Relaxed structures from a DFT study of Sn on Ga's site in free-standing monolayer GaSe

They can include metastable forms and reference structures, such as a clean host or a free molecule. Learned potentials proposed many of the starting structures, and made any amorphous part.

A slab (Ga71Se72Sn, charge +1), relaxed in HSE06:
144
Lattice="22.6561 0 0 -11.328 19.6207 0 0 0 21" pbc="T T F"
Se 0.002 2.237 8.089
Se 3.788 2.187 8.114
Se 7.558 2.183 8.115
Se 11.328 2.182 8.115
Se 15.099 2.183 8.111
Se 18.87 2.187 8.11
Se -1.891 5.459 8.118
Se 1.894 5.459 8.119
Se 5.67 5.454 8.115
Se 9.443 5.452 8.115
Se 13.215 5.452 8.114
Se 16.989 5.455 8.112
Se -3.776 8.724 8.114
Se 0.001 8.723 8.115
Se 3.778 8.723 8.114
Se 7.554 8.719 8.115
Se 11.329 8.719 8.114
Se 15.104 8.72 8.115
Se -5.661 11.989 8.114
Se -1.887 11.991 8.116
Se 1.888 11.99 8.116
Se 5.663 11.988 8.112
Se 9.44 11.984 8.111
Se 13.218 11.985 8.112
Se 11.329 15.249 8.109
Se -7.545 15.254 8.117
Se -3.773 15.26 8.115
Se 0 15.261 8.116
Se 3.774 15.259 8.112
Se 7.548 15.253 8.112
Se -9.39 18.503 8.09
Se -5.653 18.531 8.118
Se -1.884 18.531 8.114
Se 1.886 18.531 8.112
Se 5.655 18.53 8.112
Se 9.393 18.504 8.088
Ga 0.001 0.001 8.988
Ga 3.812 0.017 9.265
Ga 7.57 0.007 9.271
Ga 11.329 0.004 9.27
Ga 15.089 0.007 9.266
Ga 18.845 0.017 9.26
Ga 1.921 3.292 9.265
Ga 5.686 3.283 9.272
Ga 9.447 3.276 9.272
Ga 13.211 3.276 9.27
Ga 16.972 3.283 9.267
Ga 20.737 3.292 9.263
Ga 7.561 6.543 9.272
Ga 11.329 6.541 9.271
Ga 15.097 6.543 9.27
Ga 0.001 6.552 9.271
Ga 3.791 6.552 9.271
Ga 18.868 6.552 9.269
Ga -5.666 9.809 9.27
Ga -1.889 9.813 9.271
Ga 1.891 9.813 9.271
Ga 5.668 9.809 9.27
Ga 9.442 9.803 9.269
Ga 13.216 9.803 9.27
Ga -3.774 13.078 9.271
Ga 0.001 13.081 9.271
Ga 3.776 13.078 9.269
Ga 7.55 13.064 9.266
Ga 11.329 13.056 9.267
Ga 15.108 13.064 9.269
Ga -5.653 16.346 9.27
Ga 5.655 16.345 9.265
Ga 9.437 16.312 9.26
Ga 13.219 16.313 9.262
Ga -1.884 16.352 9.271
Ga 1.886 16.351 9.268
Sn 0.001 0 11.663
Ga 3.838 0.018 11.722
Ga 7.576 0.008 11.728
Ga 11.329 0.004 11.727
Ga 15.083 0.008 11.723
Ga 18.82 0.019 11.717
Ga 1.935 3.314 11.722
Ga 5.688 3.284 11.73
Ga 9.448 3.277 11.729
Ga 13.21 3.277 11.727
Ga 16.969 3.284 11.726
Ga 20.723 3.314 11.719
Ga 7.561 6.543 11.729
Ga 11.329 6.541 11.728
Ga 15.097 6.544 11.727
Ga 0.001 6.556 11.726
Ga 3.795 6.557 11.728
Ga 18.863 6.556 11.726
Ga -1.889 9.814 11.728
Ga 1.891 9.814 11.728
Ga 5.668 9.809 11.727
Ga 9.443 9.802 11.727
Ga 13.215 9.802 11.727
Ga 16.99 9.809 11.727
Ga -3.773 13.078 11.727
Ga 0.001 13.081 11.727
Ga 3.775 13.077 11.725
Ga 7.548 13.059 11.723
Ga 11.329 13.054 11.725
Ga 15.11 13.058 11.726
Ga -5.65 16.343 11.725
Ga 5.651 16.343 11.72
Ga 9.427 16.289 11.717
Ga 13.231 16.289 11.719
Ga -1.883 16.351 11.728
Ga 1.885 16.351 11.725
Se 3.785 2.185 12.885
Se 7.559 2.183 12.887
Se 11.33 2.181 12.883
Se 15.099 2.182 12.883
Se 18.871 2.185 12.88
Se 0 2.261 12.912
Se -1.894 5.466 12.881
Se 1.896 5.467 12.883
Se 5.67 5.455 12.887
Se 9.444 5.452 12.886
Se 13.216 5.452 12.884
Se 16.988 5.454 12.884
Se -3.777 8.725 12.885
Se 0.001 8.724 12.884
Se 3.779 8.726 12.886
Se 7.554 8.721 12.883
Se 11.329 8.719 12.884
Se 15.104 8.72 12.883
Se -5.66 11.987 12.885
Se -1.887 11.991 12.883
Se 1.889 11.991 12.882
Se 5.663 11.988 12.883
Se 9.44 11.985 12.883
Se 13.218 11.985 12.884
Se -7.541 15.248 12.881
Se 7.542 15.249 12.878
Se -3.772 15.259 12.884
Se 0.001 15.261 12.882
Se 3.775 15.26 12.881
Se 11.328 15.25 12.88
Se -9.369 18.49 12.911
Se -5.646 18.529 12.883
Se -1.882 18.53 12.885
Se 1.885 18.53 12.883
Se 5.649 18.528 12.878
Se 9.369 18.49 12.907

A slab (Ga71Se72Sn, net moment 1 μB), relaxed in HSE06:
144
Lattice="22.6561 0 0 -11.328 19.6207 0 0 0 21" pbc="T T F"
Se 9.303 18.452 7.879
Se -0.006 2.215 8.095
Se 11.309 2.179 8.136
Se 15.089 2.184 8.105
Se 18.883 2.198 8.124
Se 9.424 5.441 8.141
Se 13.203 5.448 8.12
Se -1.888 5.457 8.15
Se 16.985 5.456 8.106
Se -3.774 8.726 8.112
Se 0.003 8.716 8.137
Se 3.77 8.706 8.142
Se 7.541 8.704 8.136
Se 11.32 8.71 8.119
Se 15.101 8.718 8.113
Se -5.658 11.989 8.111
Se -1.886 11.991 8.127
Se 1.886 11.984 8.127
Se 5.656 11.975 8.117
Se 9.436 11.976 8.104
Se 13.217 11.982 8.105
Se 7.537 15.233 8.096
Se -7.545 15.256 8.147
Se -3.778 15.264 8.136
Se -0.006 15.262 8.127
Se 3.763 15.253 8.102
Se 11.344 15.254 8.122
Se -9.41 18.507 8.092
Se -1.903 18.532 8.142
Se 1.871 18.531 8.117
Se 5.632 18.532 8.096
Se 3.746 2.163 8.239
Se 7.527 2.177 8.164
Se 1.882 5.421 8.197
Se 5.649 5.43 8.164
Se -5.691 18.54 8.196
Ga 11.198 19.542 9.012
Ga 5.653 16.345 9.242
Ga 9.424 16.365 9.2
Ga 7.556 19.6 9.201
Ga 7.547 -0.002 9.316
Ga 15.087 0.006 9.262
Ga -1.884 3.272 9.294
Ga 5.655 3.265 9.344
Ga 9.425 3.265 9.301
Ga 13.206 3.27 9.273
Ga 16.974 3.277 9.259
Ga -0.003 6.547 9.309
Ga 3.772 6.536 9.317
Ga 7.54 6.53 9.301
Ga 11.318 6.535 9.28
Ga 15.096 6.538 9.266
Ga 18.865 6.551 9.271
Ga -5.665 9.809 9.264
Ga -1.89 9.81 9.278
Ga 1.887 9.809 9.29
Ga 5.657 9.805 9.285
Ga 9.435 9.802 9.273
Ga 13.21 9.805 9.265
Ga -3.777 13.079 9.278
Ga 0.001 13.081 9.279
Ga 3.776 13.08 9.27
Ga 7.548 13.063 9.261
Ga 11.325 13.062 9.258
Ga 15.106 13.062 9.27
Ga -5.659 16.345 9.307
Ga -9.435 16.352 9.29
Ga -1.889 16.351 9.289
Ga 1.887 16.351 9.27
Ga -0.008 19.618 9.285
Ga 1.844 3.236 9.377
Ga -7.601 19.6 9.374
Ga 15.121 0.01 11.716
Ga 18.939 0.006 11.665
Sn 0.279 0.163 11.683
Ga 13.213 3.27 11.73
Ga 16.975 3.281 11.713
Ga 11.322 6.537 11.735
Ga 15.096 6.539 11.722
Ga 18.855 6.573 11.724
Ga -5.665 9.81 11.72
Ga -1.89 9.819 11.735
Ga 1.894 9.823 11.747
Ga 5.671 9.827 11.742
Ga 9.438 9.808 11.73
Ga 13.211 9.805 11.722
Ga 15.12 13.043 11.723
Ga -3.77 13.075 11.735
Ga 0.01 13.086 11.734
Ga 3.788 13.093 11.726
Ga 7.569 13.09 11.715
Ga 11.329 13.061 11.712
Ga -1.874 16.349 11.746
Ga 1.905 16.355 11.726
Ga 5.678 16.359 11.696
Ga 9.475 16.4 11.664
Ga 0.018 19.618 11.742
Ga -1.9 3.328 11.76
Ga 1.847 3.306 11.843
Ga 5.653 3.264 11.798
Ga 9.432 3.267 11.758
Ga 7.546 6.535 11.758
Ga -0.006 6.57 11.764
Ga 3.787 6.566 11.771
Ga -9.397 16.31 11.755
Ga -5.641 16.33 11.762
Ga -7.54 19.568 11.841
Ga -3.748 19.617 11.77
Se 18.867 2.175 12.841
Se 7.59 15.295 12.827
Se 11.318 15.253 12.839
Se 5.712 18.546 12.828
Se 9.51 18.572 12.849
Se 3.751 2.166 12.944
Se 7.556 2.174 12.932
Se 11.333 2.178 12.893
Se 15.105 2.183 12.879
Se 13.214 5.45 12.882
Se -1.925 5.506 12.894
Se 1.894 5.513 12.936
Se 5.661 5.457 12.932
Se 9.441 5.451 12.904
Se 16.983 5.454 12.877
Se -3.786 8.738 12.887
Se -0.002 8.75 12.906
Se 7.553 8.726 12.893
Se 11.326 8.719 12.882
Se 15.101 8.719 12.871
Se 3.787 8.752 12.909
Se -5.654 11.974 12.886
Se -1.88 11.995 12.887
Se 1.902 12.008 12.888
Se 5.68 12.015 12.882
Se 9.443 11.99 12.879
Se 13.215 11.981 12.876
Se -7.523 15.201 12.892
Se -3.752 15.244 12.905
Se 0.022 15.264 12.888
Se 3.801 15.275 12.873
Se -5.606 18.504 12.935
Se -1.856 18.524 12.909
Se 1.917 18.533 12.882
Se -0.072 2.41 13.121
Se -9.279 18.354 13.113

A slab (Ga71Se72Sn, net moment 1 μB), relaxed in HSE06:
144
Lattice="22.6561 0 0 -11.328 19.6207 0 0 0 21" pbc="T T F"
Se -9.303 18.454 7.878
Se 0.01 2.204 8.104
Se 3.775 2.201 8.116
Se 7.568 2.185 8.102
Se 11.349 2.179 8.131
Se 9.454 5.448 8.115
Se 13.234 5.441 8.136
Se 1.887 5.453 8.148
Se 5.672 5.456 8.102
Se -3.768 8.703 8.138
Se -0.003 8.713 8.134
Se 3.772 8.724 8.106
Se 7.555 8.718 8.107
Se 11.337 8.709 8.113
Se 15.116 8.703 8.13
Se -5.655 11.973 8.112
Se -1.886 11.983 8.122
Se 1.885 11.99 8.121
Se 5.655 11.986 8.103
Se 9.439 11.98 8.097
Se 13.221 11.974 8.098
Se -7.534 15.23 8.083
Se -3.762 15.253 8.098
Se 0.006 15.261 8.121
Se 3.776 15.264 8.128
Se 7.541 15.251 8.131
Se 11.314 15.252 8.104
Se -5.629 18.532 8.084
Se -1.87 18.532 8.112
Se 1.903 18.533 8.135
Se 9.402 18.501 8.071
Se 15.13 2.177 8.158
Se 18.914 2.166 8.229
Se -1.879 5.417 8.194
Se 17.009 5.43 8.16
Se 5.689 18.54 8.182
Ga -11.209 19.523 9.007
Ga 11.331 13.063 9.248
Ga -5.655 16.346 9.233
Ga -9.423 16.36 9.189
Ga -7.549 19.604 9.191
Ga 7.569 0.005 9.255
Ga 1.888 3.269 9.296
Ga 5.682 3.278 9.256
Ga 9.452 3.27 9.269
Ga 13.233 3.265 9.296
Ga 17.005 3.263 9.337
Ga -3.769 6.533 9.314
Ga 0.003 6.544 9.309
Ga 3.79 6.55 9.266
Ga 7.561 6.539 9.261
Ga 11.339 6.534 9.274
Ga 15.117 6.529 9.297
Ga -5.656 9.802 9.28
Ga -1.887 9.807 9.286
Ga 1.889 9.81 9.274
Ga 5.664 9.808 9.257
Ga 9.446 9.804 9.258
Ga 13.222 9.801 9.267
Ga -3.775 13.078 9.264
Ga -0.002 13.081 9.274
Ga 3.776 13.078 9.27
Ga 7.548 13.06 9.259
Ga 15.109 13.063 9.254
Ga 5.66 16.344 9.296
Ga 9.434 16.346 9.27
Ga -1.886 16.351 9.264
Ga 1.889 16.351 9.283
Ga 0.009 19.619 9.28
Ga 3.781 19.618 9.309
Ga -1.842 3.233 9.376
Ga 7.599 19.6 9.357
Ga 3.727 0.008 11.655
Ga 7.537 0.009 11.71
Ga 11.313 -0.002 11.736
Sn 22.378 0.166 11.67
Ga 5.681 3.282 11.709
Ga 9.446 3.27 11.725
Ga 7.561 6.54 11.717
Ga 11.336 6.537 11.73
Ga 3.801 6.575 11.719
Ga -5.67 9.826 11.737
Ga -1.893 9.824 11.743
Ga 1.89 9.82 11.731
Ga 5.665 9.811 11.713
Ga 9.446 9.804 11.715
Ga 13.219 9.807 11.724
Ga 7.536 13.043 11.712
Ga -3.788 13.092 11.721
Ga -0.009 13.087 11.729
Ga 3.77 13.076 11.727
Ga 11.328 13.064 11.702
Ga 15.089 13.092 11.708
Ga 1.875 16.35 11.739
Ga 9.4 16.304 11.735
Ga -5.679 16.36 11.687
Ga -1.904 16.356 11.721
Ga 13.183 16.399 11.652
Ga -1.842 3.306 11.843
Ga 1.904 3.329 11.762
Ga 13.226 3.267 11.753
Ga 17.008 3.262 11.792
Ga 15.112 6.535 11.754
Ga -3.783 6.565 11.767
Ga 0.006 6.569 11.764
Ga 5.644 16.331 11.75
Ga 3.751 19.616 11.763
Ga 7.542 19.57 11.823
Se 3.793 2.174 12.84
Se -7.589 15.297 12.822
Se 11.339 15.254 12.829
Se -5.71 18.544 12.824
Se -9.508 18.575 12.829
Se 7.553 2.182 12.872
Se 11.325 2.178 12.889
Se 15.103 2.173 12.924
Se 18.907 2.161 12.937
Se 9.444 5.45 12.877
Se -1.894 5.515 12.937
Se 1.929 5.509 12.892
Se 5.675 5.456 12.872
Se 13.216 5.45 12.899
Se 16.997 5.455 12.926
Se 3.787 8.74 12.882
Se 7.556 8.721 12.866
Se 11.33 8.719 12.876
Se 15.103 8.726 12.889
Se -3.787 8.752 12.905
Se 0.003 8.751 12.902
Se -5.681 12.015 12.876
Se -1.901 12.008 12.884
Se 1.88 11.997 12.882
Se 5.655 11.975 12.879
Se 9.442 11.983 12.866
Se 13.213 11.991 12.868
Se 3.755 15.246 12.895
Se 7.526 15.201 12.879
Se -3.802 15.276 12.865
Se -0.02 15.265 12.882
Se -1.915 18.533 12.876
Se 1.859 18.524 12.903
Se 5.612 18.504 12.923
Se 0.076 2.419 13.122
Se 9.286 18.352 13.086

A slab (Ga71Se72Sn, charge -1), relaxed in HSE06:
144
Lattice="22.6561 0 0 -11.328 19.6207 0 0 0 21" pbc="T T F"
Se 9.212 18.403 7.716
Se 15.084 2.185 8.126
Se 13.196 5.446 8.147
Se 16.986 5.455 8.126
Se -3.769 8.725 8.132
Se 11.313 8.704 8.144
Se 15.1 8.716 8.132
Se -5.65 11.985 8.126
Se 5.649 11.963 8.143
Se 9.431 11.969 8.118
Se 13.217 11.979 8.116
Se 3.753 15.247 8.119
Se 7.523 15.212 8.094
Se 11.352 15.261 8.134
Se -9.416 18.509 8.111
Se 1.86 18.532 8.144
Se 5.609 18.533 8.099
Se -0.014 2.171 8.165
Se 7.507 2.174 8.224
Se 11.296 2.178 8.175
Se 18.896 2.205 8.156
Se 5.633 5.416 8.226
Se 9.411 5.434 8.184
Se -1.882 5.451 8.198
Se 0.005 8.708 8.181
Se 3.763 8.693 8.187
Se 7.532 8.694 8.174
Se -1.883 11.989 8.157
Se 1.884 11.978 8.161
Se -7.535 15.252 8.169
Se -3.776 15.266 8.17
Se -0.009 15.261 8.158
Se -1.912 18.534 8.182
Se 3.716 2.153 8.337
Se 1.873 5.394 8.273
Se -5.706 18.546 8.254
Ga 11.049 19.403 9.114
Ga 5.656 16.346 9.241
Ga 9.41 16.414 9.156
Ga 7.591 19.565 9.164
Ga 15.087 0.003 9.28
Ga -1.853 3.252 9.35
Ga 9.41 3.258 9.346
Ga 13.205 3.265 9.3
Ga 16.984 3.269 9.277
Ga 7.525 6.521 9.347
Ga 11.311 6.531 9.309
Ga 15.099 6.534 9.284
Ga 18.869 6.547 9.294
Ga -5.661 9.809 9.279
Ga -1.888 9.806 9.308
Ga 1.885 9.804 9.33
Ga 5.649 9.8 9.321
Ga 9.429 9.804 9.296
Ga 13.209 9.808 9.279
Ga -3.777 13.079 9.302
Ga 0.002 13.08 9.309
Ga 3.775 13.079 9.294
Ga 7.545 13.064 9.275
Ga 11.322 13.075 9.262
Ga 15.109 13.063 9.28
Ga -5.665 16.348 9.344
Ga -9.427 16.381 9.307
Ga -1.892 16.351 9.324
Ga 1.888 16.351 9.294
Ga -0.014 19.614 9.32
Ga 5.626 3.249 9.416
Ga -0.002 6.535 9.365
Ga 3.752 6.523 9.375
Ga -3.797 19.609 9.367
Ga 1.787 3.188 9.481
Ga -7.659 19.575 9.452
Ga 9.51 16.497 11.631
Ga 7.702 19.615 11.641
Ga 15.147 0.01 11.732
Sn 0.476 0.285 11.668
Ga 16.989 3.276 11.727
Ga 15.099 6.536 11.74
Ga -3.802 6.585 11.745
Ga -5.663 9.813 11.734
Ga 13.209 9.811 11.736
Ga -7.528 13.039 11.731
Ga 7.582 13.118 11.727
Ga 11.329 13.079 11.713
Ga 5.7 16.372 11.693
Ga -1.868 3.334 11.822
Ga 9.422 3.26 11.803
Ga 13.216 3.265 11.756
Ga 7.534 6.531 11.803
Ga 11.318 6.536 11.764
Ga -0.008 6.572 11.821
Ga 3.773 6.571 11.828
Ga -1.89 9.821 11.766
Ga 1.895 9.83 11.787
Ga 5.672 9.84 11.776
Ga 9.435 9.816 11.752
Ga -3.768 13.075 11.759
Ga 0.015 13.09 11.764
Ga 3.798 13.104 11.751
Ga -9.38 16.331 11.777
Ga -5.642 16.328 11.8
Ga -1.868 16.348 11.781
Ga 1.918 16.359 11.751
Ga -3.75 19.605 11.82
Ga 0.028 19.614 11.776
Ga 5.626 3.25 11.868
Ga -7.571 19.532 11.923
Ga 1.787 3.295 11.953
Se 18.868 2.161 12.836
Se 7.626 15.333 12.805
Se 11.309 15.268 12.815
Se 5.757 18.558 12.811
Se 9.605 18.633 12.838
Se 11.337 2.177 12.925
Se 15.111 2.183 12.897
Se -1.95 5.537 12.932
Se 9.441 5.452 12.94
Se 13.214 5.45 12.903
Se 16.981 5.454 12.893
Se -3.794 8.75 12.911
Se 7.555 8.733 12.924
Se 11.326 8.723 12.9
Se 15.099 8.721 12.883
Se -0.005 8.767 12.945
Se -5.652 11.967 12.905
Se -1.876 12 12.913
Se 1.911 12.02 12.918
Se 5.695 12.036 12.903
Se 9.448 12 12.889
Se 13.212 11.986 12.881
Se -7.515 15.173 12.909
Se -3.743 15.237 12.934
Se 0.034 15.267 12.916
Se 3.822 15.288 12.886
Se -1.839 18.52 12.948
Se 1.939 18.535 12.905
Se 3.733 2.151 13.011
Se 7.554 2.167 12.982
Se 1.894 5.547 13.009
Se 5.656 5.459 12.985
Se 3.793 8.772 12.952
Se -5.584 18.487 12.99
Se -9.236 18.277 13.221
Se -0.118 2.511 13.284

A slab (Ga71Se72Sn, charge +1), relaxed in rev-vdW-DF2:
144
Lattice="22.7553 0 0 -11.3777 19.7067 0 0 0 21" pbc="T T F"
Se 3.802 2.196 8.084
Se 7.59 2.192 8.083
Se 11.378 2.191 8.084
Se 15.166 2.191 8.086
Se 18.953 2.195 8.088
Se 0 2.255 8.056
Se -1.9 5.482 8.089
Se 1.901 5.482 8.092
Se 5.693 5.478 8.085
Se 9.483 5.475 8.084
Se 13.273 5.475 8.084
Se 17.062 5.477 8.085
Se -3.793 8.76 8.084
Se 0.001 8.76 8.086
Se 3.794 8.761 8.084
Se 7.586 8.758 8.086
Se 11.377 8.757 8.084
Se 15.169 8.758 8.084
Se -5.687 12.04 8.082
Se -1.895 12.042 8.084
Se 1.897 12.043 8.086
Se 5.688 12.041 8.085
Se 9.48 12.038 8.087
Se 13.274 12.038 8.085
Se -7.581 15.32 8.087
Se -3.791 15.326 8.083
Se 0.001 15.327 8.085
Se 3.793 15.327 8.087
Se 7.58 15.32 8.091
Se 11.377 15.316 8.084
Se -9.426 18.58 8.056
Se -5.68 18.612 8.087
Se -1.893 18.612 8.082
Se 1.895 18.612 8.084
Se 5.68 18.611 8.09
Se 9.425 18.58 8.062
Ga 0 0.002 8.962
Ga 3.828 0.017 9.263
Ga 7.602 0.006 9.264
Ga 11.378 0.003 9.265
Ga 15.155 0.006 9.269
Ga 18.925 0.018 9.268
Ga 1.929 3.306 9.265
Ga 5.71 3.297 9.267
Ga 9.488 3.29 9.266
Ga 13.268 3.29 9.267
Ga 17.045 3.297 9.27
Ga 20.826 3.308 9.266
Ga -0.001 6.581 9.269
Ga 3.807 6.581 9.268
Ga 7.593 6.572 9.267
Ga 11.378 6.569 9.266
Ga 15.163 6.572 9.267
Ga 18.949 6.58 9.267
Ga 9.483 9.845 9.268
Ga 13.272 9.845 9.266
Ga -1.898 9.856 9.266
Ga 1.899 9.856 9.267
Ga 5.692 9.852 9.268
Ga 17.064 9.851 9.265
Ga -3.791 13.135 9.264
Ga 0 13.138 9.266
Ga 3.792 13.135 9.268
Ga 7.582 13.121 9.269
Ga 11.378 13.114 9.269
Ga 15.173 13.121 9.265
Ga -5.679 16.416 9.264
Ga -1.893 16.422 9.264
Ga 1.894 16.422 9.267
Ga 5.68 16.417 9.27
Ga 9.478 16.381 9.267
Ga 13.277 16.382 9.264
Sn 0.003 0 11.657
Ga 3.854 0.017 11.721
Ga 7.608 0.007 11.723
Ga 11.378 0.004 11.724
Ga 15.148 0.007 11.727
Ga 18.903 0.016 11.726
Ga 1.941 3.326 11.724
Ga 5.712 3.298 11.727
Ga 9.489 3.29 11.725
Ga 13.267 3.29 11.726
Ga 17.044 3.298 11.729
Ga 20.817 3.327 11.725
Ga 0 6.585 11.726
Ga 3.811 6.585 11.726
Ga 7.594 6.571 11.726
Ga 11.378 6.569 11.725
Ga 15.162 6.572 11.726
Ga 18.946 6.584 11.726
Ga 9.484 9.844 11.727
Ga 13.273 9.844 11.725
Ga -1.898 9.857 11.725
Ga 1.899 9.857 11.726
Ga 5.692 9.851 11.727
Ga 17.063 9.851 11.724
Ga -3.79 13.134 11.723
Ga 0 13.138 11.724
Ga 3.791 13.134 11.727
Ga 7.58 13.114 11.728
Ga 11.378 13.113 11.728
Ga 15.176 13.115 11.724
Ga -5.675 16.414 11.721
Ga -1.892 16.422 11.723
Ga 1.892 16.422 11.725
Ga 5.676 16.415 11.727
Ga 9.467 16.361 11.726
Ga 13.29 16.361 11.723
Se 3.802 2.194 12.91
Se 7.592 2.191 12.908
Se 11.378 2.19 12.907
Se 15.164 2.192 12.911
Se 18.954 2.195 12.911
Se 0.001 2.275 12.944
Se -1.903 5.492 12.91
Se 1.904 5.491 12.907
Se 5.695 5.478 12.91
Se 9.484 5.475 12.909
Se 13.272 5.475 12.909
Se 17.061 5.479 12.911
Se -3.794 8.764 12.908
Se 0 8.763 12.909
Se 3.795 8.763 12.911
Se 7.586 8.757 12.909
Se 11.379 8.756 12.909
Se 15.17 8.758 12.907
Se -5.685 12.039 12.907
Se -1.896 12.044 12.906
Se 1.895 12.043 12.907
Se 5.686 12.038 12.911
Se 9.481 12.036 12.911
Se 13.276 12.036 12.909
Se -7.572 15.312 12.907
Se -3.789 15.325 12.906
Se -0.001 15.327 12.906
Se 3.789 15.325 12.909
Se 7.574 15.313 12.911
Se 11.379 15.317 12.912
Se -9.405 18.568 12.941
Se -5.669 18.608 12.905
Se -1.891 18.611 12.908
Se 1.89 18.611 12.909
Se 5.67 18.609 12.913
Se 9.408 18.569 12.941

A slab (Ga71Se72Sn, net moment 1 μB), relaxed in rev-vdW-DF2:
144
Lattice="22.7553 0 0 -11.3777 19.7067 0 0 0 21" pbc="T T F"
Se 9.334 18.527 7.862
Se -0.001 2.243 8.048
Se -9.434 18.584 8.046
Se 7.566 2.189 8.121
Se 11.362 2.189 8.098
Se 15.159 2.194 8.073
Se 18.969 2.206 8.09
Se -1.896 5.48 8.111
Se 5.679 5.457 8.121
Se 9.469 5.467 8.101
Se 13.264 5.473 8.083
Se 17.06 5.478 8.072
Se 3.788 8.748 8.1
Se 7.577 8.745 8.097
Se -3.791 8.765 8.075
Se 0.002 8.755 8.099
Se 11.372 8.75 8.083
Se 15.168 8.757 8.078
Se -5.682 12.041 8.075
Se -1.895 12.044 8.089
Se 1.894 12.037 8.089
Se 5.68 12.027 8.079
Se 9.48 12.031 8.072
Se 13.274 12.035 8.072
Se -7.579 15.324 8.11
Se -3.794 15.331 8.099
Se -0.006 15.328 8.089
Se 3.78 15.32 8.07
Se 7.567 15.297 8.059
Se 11.394 15.325 8.089
Se -1.908 18.613 8.1
Se 1.878 18.613 8.08
Se 5.654 18.612 8.059
Se 3.768 2.176 8.189
Se 1.894 5.452 8.151
Se -5.709 18.621 8.15
Ga 11.259 19.636 9.005
Ga 5.68 16.417 9.233
Ga 9.461 16.429 9.195
Ga 7.58 19.686 9.196
Ga 7.585 0 9.299
Ga 15.152 0.004 9.252
Ga -1.887 3.287 9.282
Ga 1.859 3.262 9.349
Ga 5.684 3.281 9.324
Ga 9.471 3.282 9.287
Ga 13.267 3.285 9.263
Ga 17.053 3.291 9.253
Ga -0.003 6.575 9.294
Ga 3.793 6.569 9.299
Ga 7.578 6.561 9.286
Ga 11.371 6.565 9.268
Ga 15.164 6.567 9.257
Ga 18.949 6.58 9.261
Ga 5.683 9.847 9.273
Ga 9.479 9.846 9.263
Ga 13.27 9.849 9.257
Ga -5.689 9.853 9.255
Ga -1.899 9.853 9.267
Ga 1.897 9.852 9.277
Ga -3.794 13.136 9.267
Ga 0.001 13.138 9.268
Ga 3.792 13.135 9.26
Ga 7.579 13.119 9.252
Ga 11.377 13.123 9.252
Ga 15.173 13.12 9.261
Ga -9.474 16.429 9.28
Ga -5.685 16.417 9.294
Ga -1.897 16.424 9.277
Ga 1.893 16.423 9.26
Ga -7.622 19.685 9.348
Ga -0.008 19.705 9.273
Ga 11.392 -0.001 11.731
Ga 15.176 0.009 11.709
Ga 18.992 0.003 11.663
Sn 0.211 0.123 11.735
Ga 9.477 3.284 11.745
Ga 13.271 3.286 11.722
Ga 17.054 3.295 11.709
Ga 7.582 6.565 11.745
Ga 11.374 6.567 11.726
Ga 15.164 6.568 11.715
Ga 18.941 6.601 11.717
Ga 13.27 9.848 11.715
Ga -5.688 9.854 11.713
Ga -1.899 9.861 11.726
Ga 1.902 9.865 11.736
Ga 5.695 9.867 11.731
Ga 9.481 9.85 11.722
Ga -3.787 13.132 11.726
Ga 0.008 13.142 11.725
Ga 3.802 13.146 11.718
Ga 7.595 13.139 11.708
Ga 11.38 13.121 11.708
Ga 15.187 13.103 11.717
Ga -9.439 16.389 11.748
Ga -1.884 16.422 11.736
Ga 1.908 16.427 11.718
Ga 5.698 16.427 11.69
Ga 9.499 16.446 11.662
Ga 7.617 -0.001 11.755
Ga -1.904 3.338 11.75
Ga 1.866 3.329 11.821
Ga 5.683 3.281 11.78
Ga -0.005 6.596 11.751
Ga 3.807 6.597 11.755
Ga -5.668 16.404 11.75
Ga -7.562 19.659 11.819
Se 7.591 2.187 12.943
Se 11.383 2.189 12.91
Se 15.171 2.193 12.897
Se 18.954 2.183 12.865
Se -1.931 5.526 12.911
Se 1.908 5.536 12.946
Se 5.689 5.481 12.943
Se 9.484 5.476 12.919
Se 13.273 5.474 12.901
Se 17.059 5.478 12.897
Se -3.801 8.777 12.906
Se -0.002 8.785 12.92
Se 3.803 8.789 12.925
Se 7.587 8.764 12.909
Se 11.377 8.757 12.901
Se 15.169 8.758 12.891
Se -5.678 12.026 12.906
Se -1.889 12.047 12.905
Se 9.485 12.042 12.897
Se 13.274 12.034 12.896
Se 1.907 12.057 12.905
Se 5.7 12.06 12.902
Se -7.558 15.272 12.91
Se -3.771 15.313 12.919
Se 0.018 15.33 12.905
Se 3.812 15.339 12.89
Se 7.609 15.348 12.855
Se 11.368 15.323 12.864
Se -5.63 18.591 12.946
Se -1.865 18.606 12.925
Se 1.917 18.613 12.902
Se 5.719 18.622 12.856
Se 9.488 18.615 12.897
Se 3.773 2.178 12.951
Se -0.055 2.44 13.138
Se -9.294 18.44 13.135
